Relaxed structures from a DFT study of interstitial Li at the quadruple Shockley stacking fault (4,4) on (0001) in SiC (P63mc); 4H polytype

They can include metastable forms, forms that only their symmetry keeps from distorting, and reference structures, such as a clean host or a free molecule. Many lattices were held, and may come from another functional. Learned potentials proposed many of the starting structures, and made any amorphous part.

A periodic cell with the fault and a point defect at one site (144 C, 1 Li and 144 Si atoms, charge +1), relaxed in r2SCAN:
289
Lattice="9.2277 -5.3276 0 0 10.6552 0 0 0 30.1986" pbc="T T T"
Si 4.615 -2.663 0.006
Si 7.691 -2.663 0.006
Si 0.001 0.001 0.005
Si 3.077 0.001 0.006
Si 6.153 0.001 0.006
Si 1.539 2.664 0.005
Si 4.615 2.664 0.006
Si 7.691 2.664 0.006
Si 0.001 5.328 0.006
Si 3.077 5.328 0.006
Si 6.153 5.328 0.006
Si 1.539 7.992 0.006
C 4.615 -2.663 1.899
C 7.691 -2.663 1.899
C 0.001 0.001 1.899
C 3.077 0.001 1.899
C 6.153 0.001 1.899
C 1.539 2.665 1.899
C 4.615 2.665 1.899
C 7.691 2.665 1.899
C 0.001 5.328 1.899
C 3.077 5.329 1.899
C 6.153 5.328 1.899
C 1.539 7.992 1.899
Si 6.153 -3.551 2.519
Si 1.539 -0.887 2.519
Si 4.615 -0.887 2.519
Si 7.691 -0.887 2.519
Si 0.001 1.776 2.519
Si 3.077 1.777 2.519
Si 6.153 1.776 2.519
Si 1.539 4.441 2.519
Si 4.615 4.441 2.519
Si 7.691 4.44 2.519
Si 0.001 7.104 2.519
Si 3.077 7.104 2.519
C 6.153 -3.551 4.409
C 1.538 -0.887 4.408
C 4.615 -0.887 4.408
C 7.691 -0.887 4.409
C 0.001 1.776 4.408
C 3.077 1.777 4.409
C 6.153 1.776 4.408
C 1.539 4.441 4.408
C 4.614 4.441 4.408
C 7.69 4.441 4.409
C 0.001 7.104 4.409
C 3.077 7.105 4.409
Si 7.69 -4.439 5.034
Si 3.077 -1.774 5.032
Si 6.153 -1.775 5.034
Si 1.539 0.889 5.033
Si 4.615 0.889 5.033
Si 7.691 0.889 5.034
Si 0.002 3.552 5.032
Si 3.077 3.553 5.033
Si 6.152 3.552 5.032
Si 1.539 6.217 5.034
Si 4.615 6.217 5.034
Si 0.001 8.88 5.034
C 7.69 -4.439 6.932
C 3.076 -1.773 6.93
C 6.152 -1.775 6.932
C 1.538 0.889 6.931
C 4.614 0.889 6.931
C 7.69 0.888 6.932
C 0.003 3.551 6.929
C 3.076 3.552 6.931
C 6.15 3.551 6.929
C 1.538 6.217 6.932
C 4.614 6.217 6.932
C 0 8.88 6.932
Si 6.152 -3.551 7.55
Si 1.538 -0.887 7.547
Si 4.614 -0.887 7.547
Si 7.694 -0.89 7.544
Si 0.001 1.776 7.547
Si 3.076 1.776 7.546
Si 6.151 1.776 7.547
Si 1.539 4.44 7.547
Si 4.613 4.44 7.547
Si 7.686 4.438 7.544
Si 0 7.104 7.55
Si 3.076 7.108 7.544
C 6.151 -3.552 9.444
C 1.536 -0.886 9.443
C 4.615 -0.885 9.444
C 7.699 -0.894 9.436
C 0.001 1.773 9.443
C 3.075 1.776 9.441
C 6.15 1.773 9.443
C 1.54 4.44 9.444
C 4.61 4.44 9.444
C 7.679 4.434 9.435
C 0 7.104 9.444
C 3.076 7.115 9.436
Si 6.166 -0.008 10.04
Si 3.075 5.344 10.04
Si 9.212 5.319 10.039
Si 4.616 -2.66 10.064
Si 7.691 -2.668 10.063
Si 3.075 0.003 10.061
Si 1.54 2.662 10.061
Si 4.611 2.662 10.061
Si 7.687 2.66 10.063
Si 0.004 5.328 10.064
Si 6.147 5.328 10.063
Si 1.535 7.995 10.063
C 6.211 -0.035 11.934
C 9.164 5.291 11.933
C 3.075 5.397 11.934
C 4.617 -2.65 11.958
C 7.698 -2.675 11.958
C 3.074 0.014 11.967
C 1.549 2.655 11.967
C 4.6 2.656 11.967
C 7.679 2.652 11.958
C 0.013 5.324 11.958
C 6.136 5.324 11.958
C 1.532 8.005 11.958
Si 1.412 0.815 12.534
Si 4.734 0.818 12.536
Si 3.075 3.69 12.536
Si 3.075 -1.773 12.593
Si 6.167 -1.798 12.589
Si 7.715 0.884 12.589
Si 0.002 3.55 12.593
Si 6.148 3.549 12.593
Si 9.21 3.529 12.589
Si 1.527 6.24 12.589
Si 4.623 6.24 12.589
Si 7.661 6.211 12.589
Li 3.067 1.771 13.227
C 3.075 -1.776 14.477
C 6.152 -1.776 14.473
C 1.546 0.893 14.466
C 4.602 0.893 14.466
C 7.689 0.886 14.473
C 3.075 3.539 14.467
C 0 3.551 14.477
C 6.15 3.551 14.477
C 9.225 3.552 14.473
C 1.539 6.216 14.473
C 4.611 6.216 14.473
C 7.689 6.213 14.473
Si 9.224 -3.551 15.113
Si 4.613 -0.892 15.113
Si 7.69 -0.889 15.114
Si 6.153 1.777 15.113
Si 1.534 4.44 15.113
Si 4.616 4.44 15.113
Si 7.688 4.438 15.114
Si -0.001 7.103 15.114
Si 3.075 7.104 15.114
Si 6.151 7.103 15.114
Si 1.537 9.763 15.113
Si 3.075 1.775 15.265
C 6.151 -3.552 17.001
C 1.537 -0.886 17.002
C 4.614 -0.886 17.002
C 7.69 -0.889 17.001
C 0.001 1.774 17.002
C 6.149 1.774 17.002
C 1.54 4.438 17.002
C 4.611 4.438 17.002
C 7.688 4.438 17.001
C -0.001 7.103 17.001
C 3.075 7.104 17.001
C 3.075 1.775 17.077
Si 6.154 -1.777 17.634
Si 7.691 0.886 17.634
Si -0.001 3.551 17.635
Si 6.151 3.551 17.635
Si 9.225 3.55 17.634
Si 1.538 6.217 17.634
Si 4.613 6.217 17.634
Si 7.687 6.213 17.634
Si 3.075 8.879 17.635
Si 1.52 0.877 17.659
Si 4.631 0.877 17.66
Si 3.075 3.571 17.66
C 3.076 -1.776 19.515
C 6.152 -1.776 19.515
C 1.534 0.885 19.529
C 4.618 0.885 19.529
C 7.69 0.887 19.515
C 0 3.551 19.515
C 3.076 3.556 19.529
C 6.151 3.551 19.515
C 1.538 6.216 19.515
C 4.614 6.216 19.515
C 7.689 6.215 19.515
C -0.001 8.879 19.515
Si 4.614 -2.664 20.148
Si 7.69 -2.665 20.148
Si 7.69 2.663 20.148
Si 0.001 5.327 20.148
Si 6.151 5.327 20.148
Si 1.537 7.991 20.148
Si 3.076 -0.003 20.155
Si 6.156 -0.003 20.154
Si 1.536 2.665 20.155
Si 4.616 2.665 20.155
Si 3.076 5.332 20.154
Si 9.223 5.325 20.154
C 4.614 -2.664 22.03
C 7.69 -2.664 22.03
C 3.076 -0.001 22.033
C 6.154 -0.001 22.033
C 1.538 2.664 22.033
C 4.615 2.664 22.033
C 7.69 2.663 22.03
C 0.001 5.327 22.03
C 3.076 5.33 22.033
C 6.152 5.327 22.03
C 9.226 5.326 22.033
C 1.538 7.992 22.03
Si 6.152 -3.552 22.66
Si 1.538 -0.889 22.662
Si 4.615 -0.889 22.662
Si 7.692 -0.889 22.661
Si 0 1.775 22.662
Si 3.076 1.776 22.662
Si 6.153 1.775 22.662
Si 1.538 4.44 22.662
Si 4.614 4.441 22.662
Si 7.689 4.439 22.661
Si 0 7.103 22.66
Si 3.076 7.105 22.661
C 6.153 -3.552 24.542
C 1.538 -0.888 24.543
C 4.615 -0.888 24.543
C 7.691 -0.888 24.543
C 0.001 1.776 24.543
C 3.077 1.776 24.544
C 6.153 1.776 24.543
C 1.539 4.44 24.543
C 4.615 4.44 24.543
C 7.69 4.439 24.543
C 0.001 7.104 24.542
C 3.077 7.104 24.543
Si 7.69 -4.44 25.176
Si 3.077 -1.775 25.176
Si 6.153 -1.776 25.176
Si 1.539 0.888 25.176
Si 4.615 0.888 25.176
Si 7.691 0.888 25.176
Si 0.001 3.552 25.176
Si 3.077 3.552 25.176
Si 6.152 3.552 25.176
Si 1.539 6.216 25.176
Si 4.615 6.216 25.176
Si 0.001 8.879 25.176
C 7.691 -4.439 27.065
C 3.077 -1.775 27.066
C 6.153 -1.776 27.065
C 1.539 0.888 27.066
C 4.615 0.888 27.066
C 7.691 0.888 27.065
C 0.001 3.552 27.066
C 3.077 3.552 27.066
C 6.153 3.552 27.066
C 1.539 6.216 27.065
C 4.615 6.216 27.065
C 0.001 8.88 27.065
Si 6.153 -3.551 27.69
Si 1.539 -0.888 27.69
Si 4.615 -0.888 27.69
Si 7.691 -0.888 27.69
Si 0.001 1.776 27.69
Si 3.077 1.776 27.69
Si 6.153 1.776 27.69
Si 1.539 4.44 27.69
Si 4.615 4.44 27.69
Si 7.691 4.44 27.69
Si 0.001 7.104 27.69
Si 3.077 7.104 27.69
C 6.153 -3.551 29.575
C 1.539 -0.887 29.575
C 4.615 -0.887 29.575
C 7.691 -0.887 29.575
C 0.001 1.776 29.575
C 3.077 1.776 29.575
C 6.153 1.776 29.575
C 1.539 4.44 29.575
C 4.615 4.44 29.575
C 7.691 4.44 29.575
C 0.001 7.104 29.575
C 3.077 7.104 29.575

A periodic cell with the fault and a point defect at one site (144 C, 1 Li and 144 Si atoms, charge +1), relaxed in r2SCAN:
289
Lattice="9.2277 -5.3276 0 0 10.6552 0 0 0 30.1986" pbc="T T T"
Si 4.614 -2.664 0.012
Si 7.69 -2.664 0.012
Si 0 0 0.012
Si 3.077 0 0.012
Si 6.152 0 0.012
Si 1.539 2.664 0.012
Si 4.614 2.664 0.012
Si 7.69 2.663 0.012
Si 0 5.327 0.012
Si 3.076 5.327 0.012
Si 6.152 5.327 0.012
Si 1.539 7.991 0.012
C 4.614 -2.664 1.902
C 7.69 -2.664 1.902
C 0.001 0 1.901
C 3.077 0 1.901
C 6.152 0 1.902
C 1.539 2.663 1.901
C 4.614 2.663 1.902
C 7.69 2.663 1.902
C 0.001 5.327 1.902
C 3.076 5.327 1.902
C 6.152 5.327 1.901
C 1.538 7.991 1.902
Si 6.152 -3.552 2.526
Si 1.538 -0.888 2.526
Si 4.614 -0.888 2.526
Si 7.69 -0.888 2.526
Si 0.001 1.775 2.526
Si 3.076 1.776 2.526
Si 6.152 1.775 2.526
Si 1.539 4.439 2.526
Si 4.614 4.439 2.526
Si 7.69 4.439 2.526
Si 0.001 7.103 2.526
Si 3.076 7.103 2.526
C 6.153 -3.552 4.411
C 1.539 -0.888 4.411
C 4.614 -0.889 4.411
C 7.69 -0.889 4.411
C 0.001 1.775 4.411
C 3.076 1.775 4.411
C 6.153 1.775 4.411
C 1.539 4.439 4.411
C 4.615 4.439 4.411
C 7.69 4.439 4.411
C 0.001 7.103 4.411
C 3.077 7.103 4.411
Si 7.691 -4.44 5.04
Si 3.076 -1.776 5.04
Si 6.152 -1.776 5.04
Si 1.539 0.887 5.04
Si 4.615 0.887 5.04
Si 7.69 0.887 5.04
Si 0.001 3.551 5.04
Si 3.077 3.551 5.04
Si 6.153 3.551 5.04
Si 1.539 6.215 5.04
Si 4.615 6.215 5.04
Si 0.001 8.879 5.04
C 7.69 -4.44 6.934
C 3.076 -1.776 6.934
C 6.152 -1.777 6.934
C 1.539 0.887 6.934
C 4.615 0.887 6.934
C 7.691 0.887 6.934
C 0.001 3.551 6.934
C 3.077 3.551 6.934
C 6.153 3.551 6.934
C 1.538 6.215 6.934
C 4.614 6.215 6.934
C 0.001 8.879 6.934
Si 6.152 -3.552 7.554
Si 1.538 -0.889 7.555
Si 4.614 -0.889 7.553
Si 7.69 -0.889 7.553
Si 0.001 1.775 7.554
Si 3.077 1.775 7.554
Si 6.153 1.776 7.553
Si 1.538 4.439 7.553
Si 4.615 4.439 7.553
Si 7.691 4.439 7.554
Si 0.001 7.103 7.554
Si 3.076 7.103 7.553
C 6.152 -3.552 9.445
C 1.538 -0.888 9.446
C 4.614 -0.888 9.444
C 7.69 -0.889 9.443
C 0.001 1.775 9.446
C 3.077 1.775 9.445
C 6.153 1.776 9.443
C 1.538 4.438 9.443
C 4.615 4.439 9.444
C 7.691 4.439 9.446
C 0.001 7.102 9.445
C 3.076 7.103 9.444
Si 4.613 -2.664 10.064
Si 7.69 -2.665 10.065
Si 0.001 -0.001 10.067
Si 3.076 -0.001 10.065
Si 6.152 -0.001 10.062
Si 1.539 2.663 10.065
Si 4.615 2.664 10.064
Si 7.691 2.663 10.065
Si 0.001 5.326 10.064
Si 3.076 5.327 10.062
Si 6.153 5.327 10.065
Si 1.538 7.991 10.065
C 4.613 -2.664 11.957
C 7.69 -2.665 11.959
C 0.001 -0.001 11.964
C 3.077 0 11.959
C 6.152 -0.001 11.952
C 1.539 2.663 11.959
C 4.616 2.664 11.957
C 7.691 2.663 11.959
C 0.001 5.325 11.957
C 3.077 5.327 11.952
C 6.152 5.327 11.959
C 1.538 7.99 11.959
Si 7.689 -4.44 12.578
Si 3.076 -1.776 12.578
Si 6.151 -1.774 12.572
Si 1.54 0.888 12.578
Si 4.617 0.887 12.572
Si 7.689 0.885 12.572
Si 0.001 3.55 12.578
Si 3.078 3.553 12.572
Si 6.153 3.551 12.578
Si 1.54 6.212 12.572
Si 4.612 6.215 12.572
Si 0.001 8.877 12.578
C 7.686 -4.438 14.478
C 3.075 -1.776 14.474
C 6.148 -1.771 14.464
C 1.543 0.89 14.478
C 4.621 0.888 14.464
C 7.688 0.881 14.464
C 0.001 3.549 14.474
C 3.081 3.556 14.464
C 6.155 3.552 14.474
C 1.541 6.209 14.464
C 4.608 6.216 14.464
C 0.001 8.874 14.478
Si 6.136 -3.543 15.072
Si 1.539 -0.889 15.097
Si 4.612 -0.885 15.095
Si 7.688 -0.893 15.095
Si 0.001 1.775 15.097
Si 3.093 1.785 15.072
Si 6.157 1.775 15.095
Si 1.541 4.435 15.095
Si 4.617 4.443 15.095
Si 7.69 4.439 15.097
Si 0.001 7.084 15.072
Si 3.072 7.103 15.095
C 6.09 -3.517 16.971
C 1.527 -0.882 17.006
C 4.605 -0.876 16.994
C 7.685 -0.903 16.994
C 0.001 1.761 17.006
C 3.139 1.811 16.971
C 6.168 1.777 16.994
C 1.544 4.425 16.994
C 7.703 4.446 17.006
C 4.624 4.451 16.994
C 0.001 7.031 16.97
C 3.061 7.105 16.994
Si 7.569 -4.37 17.569
Si 3.074 -1.775 17.627
Si 6.136 -1.755 17.625
Si 4.642 0.891 17.625
Si 7.68 0.862 17.625
Si 1.661 0.957 17.569
Si 0.001 3.548 17.627
Si 3.093 3.573 17.625
Si 6.155 3.552 17.627
Si 1.549 6.19 17.625
Si 4.588 6.219 17.625
Si 0.001 8.738 17.569
Li 0.001 0 18.265
C 7.701 -4.446 19.502
C 3.077 -1.777 19.511
C 6.151 -1.777 19.509
C 1.529 0.881 19.502
C 4.614 0.889 19.509
C 7.692 0.887 19.509
C 0.001 3.552 19.511
C 3.078 3.551 19.509
C 6.152 3.551 19.511
C 1.537 6.214 19.509
C 4.615 6.216 19.509
C 0.001 8.89 19.502
Si 4.615 -2.664 20.145
Si 7.692 -2.66 20.144
Si 3.08 -0.004 20.144
Si 6.152 -0.001 20.146
Si 1.537 2.667 20.144
Si 4.614 2.663 20.145
Si 7.686 2.662 20.144
Si 0.001 5.327 20.145
Si 3.076 5.327 20.146
Si 6.15 5.324 20.144
Si 1.543 7.99 20.144
Si 0.001 -0.001 20.297
C 4.615 -2.665 22.027
C 7.691 -2.666 22.028
C 3.075 -0.001 22.028
C 6.152 0 22.027
C 1.537 2.662 22.028
C 4.614 2.663 22.027
C 7.691 2.665 22.028
C 0 5.328 22.027
C 3.076 5.327 22.027
C 6.154 5.327 22.028
C 1.538 7.993 22.028
C 0.001 0 22.105
Si 6.152 -3.552 22.662
Si 1.556 -0.898 22.686
Si 4.616 -0.889 22.661
Si 7.69 -0.887 22.661
Si 0.001 1.796 22.686
Si 3.077 1.776 22.662
Si 6.151 1.774 22.661
Si 1.538 4.441 22.661
Si 4.613 4.438 22.661
Si 7.673 4.429 22.686
Si 0 7.102 22.662
Si 3.078 7.102 22.661
C 6.153 -3.552 24.542
C 4.615 -0.889 24.542
C 7.69 -0.888 24.542
C 3.076 1.775 24.542
C 6.152 1.775 24.542
C 1.538 4.44 24.542
C 4.614 4.439 24.542
C 0 7.103 24.542
C 3.077 7.103 24.542
C 1.542 -0.891 24.555
C 0 1.78 24.555
C 7.686 4.437 24.555
Si 7.688 -4.439 25.185
Si 3.081 -1.779 25.185
Si 6.153 -1.776 25.179
Si 1.541 0.889 25.185
Si 4.614 0.887 25.179
Si 7.69 0.888 25.179
Si 6.148 3.549 25.185
Si 0 3.556 25.185
Si 3.076 3.552 25.179
Si 1.539 6.215 25.179
Si 4.614 6.215 25.179
Si 0 8.876 25.185
C 7.69 -4.44 27.069
C 3.078 -1.777 27.069
C 6.153 -1.776 27.066
C 1.539 0.888 27.069
C 4.614 0.887 27.066
C 7.69 0.888 27.066
C 0 3.553 27.069
C 3.076 3.551 27.066
C 6.151 3.55 27.069
C 1.539 6.216 27.066
C 4.614 6.215 27.066
C 0 8.879 27.069
Si 6.152 -3.552 27.696
Si 1.539 -0.889 27.697
Si 4.615 -0.888 27.696
Si 7.69 -0.887 27.696
Si 0 1.776 27.697
Si 3.077 1.776 27.696
Si 6.152 1.775 27.696
Si 1.539 4.44 27.696
Si 4.613 4.439 27.696
Si 7.689 4.439 27.697
Si 0 7.102 27.696
Si 3.077 7.102 27.696
C 6.152 -3.552 29.577
C 1.539 -0.888 29.578
C 4.615 -0.888 29.577
C 7.69 -0.888 29.577
C 0.001 1.776 29.578
C 3.077 1.776 29.577
C 6.152 1.775 29.577
C 1.539 4.44 29.577
C 4.614 4.439 29.577
C 7.69 4.439 29.578
C 0.001 7.103 29.577
C 3.076 7.103 29.577

A periodic cell with the fault and a point defect at one site (144 C, 1 Li and 144 Si atoms, charge +1), relaxed in r2SCAN:
289
Lattice="9.2277 -5.3276 0 0 10.6552 0 0 0 30.1986" pbc="T T T"
Si 4.615 -2.664 0.006
Si 7.69 -2.664 0.006
Si 0.001 0 0.006
Si 3.077 0 0.006
Si 6.152 -0.001 0.006
Si 1.539 2.663 0.006
Si 4.615 2.663 0.006
Si 7.69 2.663 0.006
Si 0.001 5.327 0.006
Si 3.077 5.327 0.006
Si 6.152 5.327 0.006
Si 1.539 7.991 0.006
C 4.615 -2.664 1.899
C 7.691 -2.664 1.899
C 0.001 0 1.899
C 3.077 0 1.899
C 6.153 0 1.899
C 1.539 2.664 1.899
C 4.614 2.663 1.899
C 7.69 2.663 1.899
C 0.001 5.327 1.899
C 3.077 5.327 1.899
C 6.153 5.327 1.899
C 1.539 7.991 1.899
Si 6.153 -3.552 2.519
Si 1.539 -0.888 2.52
Si 4.615 -0.888 2.519
Si 7.691 -0.888 2.519
Si 0.001 1.775 2.519
Si 3.077 1.776 2.52
Si 6.152 1.775 2.519
Si 1.539 4.439 2.519
Si 4.615 4.439 2.519
Si 7.69 4.439 2.519
Si 0.001 7.103 2.519
Si 3.077 7.103 2.519
C 6.153 -3.552 4.408
C 1.539 -0.888 4.409
C 4.615 -0.888 4.409
C 7.691 -0.888 4.408
C 0.001 1.775 4.409
C 3.077 1.775 4.409
C 6.152 1.775 4.409
C 1.539 4.44 4.409
C 4.614 4.439 4.408
C 7.691 4.439 4.409
C 0.001 7.103 4.409
C 3.077 7.103 4.409
Si 7.691 -4.44 5.033
Si 3.077 -1.776 5.034
Si 6.153 -1.776 5.034
Si 1.539 0.888 5.034
Si 4.615 0.888 5.034
Si 7.69 0.887 5.033
Si 0.001 3.551 5.033
Si 3.077 3.551 5.034
Si 6.152 3.551 5.033
Si 1.539 6.216 5.034
Si 4.615 6.215 5.033
Si 0.001 8.879 5.034
C 7.691 -4.441 6.93
C 3.076 -1.776 6.932
C 6.153 -1.776 6.931
C 1.538 0.888 6.932
C 4.614 0.888 6.932
C 7.69 0.887 6.93
C 0.001 3.551 6.93
C 3.076 3.552 6.931
C 6.152 3.551 6.93
C 1.538 6.216 6.93
C 4.615 6.216 6.93
C 0 8.879 6.932
Si 6.154 -3.553 7.547
Si 1.538 -0.888 7.547
Si 4.615 -0.888 7.547
Si 7.692 -0.889 7.547
Si 0 1.776 7.547
Si 3.076 1.776 7.547
Si 6.153 1.776 7.547
Si 1.539 4.441 7.547
Si 4.614 4.441 7.547
Si 7.689 4.439 7.547
Si -0.001 7.103 7.547
Si 3.076 7.103 7.547
C 6.155 -3.553 9.44
C 4.616 -0.889 9.444
C 7.693 -0.89 9.44
C 0 1.776 9.441
C 3.076 1.777 9.444
C 6.153 1.776 9.442
C 9.225 1.774 9.44
C 1.539 4.443 9.44
C 4.614 4.443 9.44
C 7.687 4.438 9.44
C 3.076 7.103 9.442
C 1.537 9.767 9.444
Si 7.69 -2.664 10.063
Si 3.076 0 10.052
Si 6.159 -0.002 10.053
Si 1.536 2.67 10.053
Si 4.616 2.67 10.053
Si 7.69 2.664 10.063
Si 0 5.327 10.062
Si 3.076 5.328 10.063
Si 6.152 5.328 10.062
Si 9.221 5.326 10.053
Si 1.534 7.986 10.053
Si 4.619 7.986 10.053
C 6.169 -0.003 11.949
C 1.532 2.68 11.949
C 4.62 2.68 11.949
C 9.211 5.324 11.949
C 1.527 7.978 11.949
C 4.625 7.978 11.949
C 7.689 -2.663 11.959
C 3.076 0 11.953
C 7.691 2.665 11.959
C 0 5.328 11.957
C 3.076 5.326 11.959
C 6.152 5.328 11.957
Si 1.478 0.923 12.535
Si 4.674 0.922 12.535
Si 3.076 8.811 12.535
Si 6.155 -1.778 12.583
Si 9.221 -1.768 12.584
Si 7.701 0.891 12.584
Si 9.225 3.55 12.583
Si 3.076 3.555 12.583
Si 6.159 3.56 12.584
Si 1.535 6.205 12.584
Si 4.617 6.205 12.584
Si 7.679 6.218 12.584
Li 3.076 0 13.845
C 6.169 -1.785 14.475
C 1.534 0.891 14.477
C 4.619 0.891 14.477
C 7.687 0.883 14.473
C 9.211 3.542 14.475
C 0.006 3.552 14.473
C 3.076 3.572 14.475
C 6.146 3.552 14.473
C 1.536 6.221 14.473
C 4.617 6.221 14.473
C 7.693 6.211 14.473
C 3.076 8.874 14.477
Si 9.22 -3.547 15.115
Si 7.7 -0.89 15.115
Si 6.16 1.781 15.115
Si 9.221 1.768 15.115
Si 1.535 4.45 15.115
Si 4.618 4.45 15.115
Si 7.68 4.438 15.114
Si 3.076 7.095 15.115
Si 6.159 7.096 15.115
Si 4.673 -0.922 15.162
Si 3.076 1.844 15.162
Si 1.479 9.733 15.162
C 6.154 -3.552 17.003
C 4.62 -0.891 17.023
C 7.691 -0.889 17.003
C 0.001 1.776 17.001
C 3.076 1.783 17.023
C 6.151 1.776 17.001
C 9.226 1.776 17.003
C 1.538 4.442 17.003
C 4.614 4.442 17.003
C 7.689 4.439 17.003
C 3.076 7.105 17.001
C 1.532 9.764 17.022
Si 6.162 -1.782 17.647
Si 1.533 0.891 17.644
Si 4.62 0.891 17.644
Si 7.69 0.887 17.636
Si 9.218 3.546 17.647
Si 0.002 3.553 17.636
Si 3.076 3.564 17.647
Si 6.151 3.553 17.636
Si 1.537 6.217 17.636
Si 4.616 6.217 17.636
Si 7.69 6.214 17.636
Si 3.076 8.873 17.644
C 7.691 -4.44 19.516
C 3.076 -1.776 19.519
C 6.155 -1.777 19.522
C 1.538 0.888 19.519
C 4.615 0.889 19.519
C 7.689 0.888 19.516
C 0.001 3.551 19.516
C 3.076 3.555 19.522
C 6.151 3.552 19.516
C 9.226 3.551 19.522
C 1.538 6.217 19.516
C 4.614 6.217 19.516
Si 0 5.328 20.149
Si 6.152 5.328 20.149
Si 9.227 -5.328 20.152
Si 4.615 -2.665 20.152
Si 7.692 -2.665 20.152
Si 3.076 0 20.152
Si 6.153 0 20.152
Si 1.538 2.665 20.152
Si 4.614 2.665 20.152
Si 7.688 2.663 20.152
Si 3.076 5.33 20.152
Si 1.537 7.991 20.152
C 4.614 -2.664 22.032
C 7.691 -2.664 22.032
C 0 0 22.032
C 3.076 0 22.031
C 6.152 0 22.032
C 1.538 2.664 22.031
C 4.614 2.664 22.032
C 7.689 2.663 22.032
C 0 5.328 22.03
C 3.076 5.329 22.032
C 6.152 5.328 22.03
C 1.538 7.991 22.032
Si 6.152 -3.552 22.661
Si 1.538 -0.888 22.662
Si 4.614 -0.888 22.662
Si 7.69 -0.888 22.661
Si 0 1.776 22.662
Si 3.076 1.776 22.662
Si 6.152 1.776 22.663
Si 1.538 4.44 22.661
Si 4.614 4.44 22.662
Si 7.69 4.44 22.661
Si 0 7.103 22.661
Si 3.076 7.104 22.662
C 6.152 -3.552 24.543
C 1.538 -0.888 24.543
C 4.614 -0.888 24.543
C 7.69 -0.888 24.543
C 0.001 1.775 24.543
C 3.076 1.776 24.543
C 6.152 1.776 24.544
C 1.538 4.44 24.543
C 4.614 4.439 24.543
C 7.69 4.439 24.543
C 0 7.103 24.543
C 3.076 7.103 24.543
Si 7.69 -4.44 25.176
Si 3.076 -1.776 25.176
Si 6.152 -1.776 25.176
Si 1.538 0.888 25.177
Si 4.614 0.888 25.177
Si 7.69 0.888 25.176
Si 0 3.551 25.176
Si 3.076 3.552 25.176
Si 6.152 3.552 25.176
Si 1.538 6.215 25.176
Si 4.614 6.215 25.176
Si 0 8.879 25.176
C 7.69 -4.44 27.066
C 3.076 -1.776 27.066
C 6.152 -1.776 27.065
C 1.539 0.887 27.066
C 4.614 0.887 27.066
C 7.69 0.888 27.066
C 0 3.551 27.065
C 3.076 3.551 27.066
C 6.152 3.551 27.066
C 1.538 6.215 27.066
C 4.614 6.215 27.066
C 0.001 8.879 27.066
Si 6.152 -3.552 27.69
Si 1.539 -0.888 27.69
Si 4.614 -0.888 27.69
Si 7.69 -0.888 27.69
Si 0 1.775 27.69
Si 3.076 1.775 27.69
Si 6.152 1.775 27.69
Si 1.538 4.439 27.69
Si 4.614 4.439 27.69
Si 7.69 4.439 27.69
Si 0.001 7.103 27.69
Si 3.076 7.103 27.69
C 6.153 -3.552 29.575
C 1.539 -0.888 29.575
C 4.615 -0.888 29.575
C 7.691 -0.888 29.575
C 0.001 1.775 29.575
C 3.077 1.775 29.575
C 6.153 1.775 29.575
C 1.539 4.439 29.575
C 4.615 4.439 29.575
C 7.69 4.439 29.575
C 0.001 7.103 29.575
C 3.077 7.103 29.575
